Relaxed crystal structures

MnNb3S6 (P6322), relaxed in PBE:
{"group": "P6_322", "cell": {"a": 5.822, "c": 12.408}, "sites": [["Mn", "2c", "1/3", "2/3", 0.25], ["Nb", "2a", 0, 0, 0], ["Nb", "4f", "1/3", "2/3", 0.9988], ["S", "12i", 0.3326, 0.0015, 0.374]]}

MnSCl (Pmmn), relaxed in PBE:
{"group": "Pmmn", "origin": 2, "cell": {"a": 3.31, "b": 5.308, "c": 8.182}, "sites": [["Mn", "2b", 0.25, 0.75, 0.1076], ["S", "2a", 0.25, 0.25, 0.0889], ["Cl", "2a", 0.25, 0.25, 0.6906]]}

Mn3CrS3Cl3 (C2/m), relaxed in PBE:
{"group": "C2/m", "cell": {"a": 6.274, "b": 10.832, "c": 12.735, "beta": 99.97}, "sites": [["Cr", "4g", 0, 0.3337, 0], ["S", "4i", 0.3801, 0, 0.1078], ["S", "8j", 0.861, 0.1768, 0.1108], ["Mn", "4i", 0.7329, 0, 0.2187], ["Mn", "8j", 0.2379, 0.1689, 0.2272], ["Cl", "4i", 0.1132, 0, 0.3344], ["Cl", "8j", 0.1175, 0.3357, 0.3415]]}

Eu2Mn2S3I2 (P-3m1), relaxed in PBE:
{"group": "P-3m1", "cell": {"a": 4.046, "c": 17.348}, "sites": [["S", "1a", 0, 0, 0], ["Eu", "2d", "1/3", "2/3", 0.1002], ["S", "2d", "2/3", "1/3", 0.196], ["Mn", "2c", 0, 0, 0.2724], ["I", "2d", "1/3", "2/3", 0.3709]]}

Eu7Mn2S10 (R-3m), relaxed in PBE:
{"group": "R-3m", "cell": {"a": 4.087, "c": 99.955}, "sites": [["Eu", "3a", 0, 0, 0], ["Eu", "6c", 0, 0, 0.7008], ["Eu", "6c", 0, 0, 0.4019], ["Eu", "6c", 0, 0, 0.1034], ["S", "6c", 0, 0, 0.3504], ["S", "6c", 0, 0, 0.0511], ["S", "6c", 0, 0, 0.7516], ["S", "6c", 0, 0, 0.4509], ["S", "6c", 0, 0, 0.8134], ["Mn", "6c", 0, 0, 0.4747]]}

Eu2Mn2S3I2 (P-3m1), relaxed in PBE:
{"group": "P-3m1", "cell": {"a": 4.271, "c": 17.886}, "sites": [["S", "1a", 0, 0, 0], ["Eu", "2d", "1/3", "2/3", 0.0953], ["S", "2d", "2/3", "1/3", 0.1745], ["Mn", "2d", "2/3", "1/3", 0.2997], ["I", "2d", "1/3", "2/3", 0.3768]]}
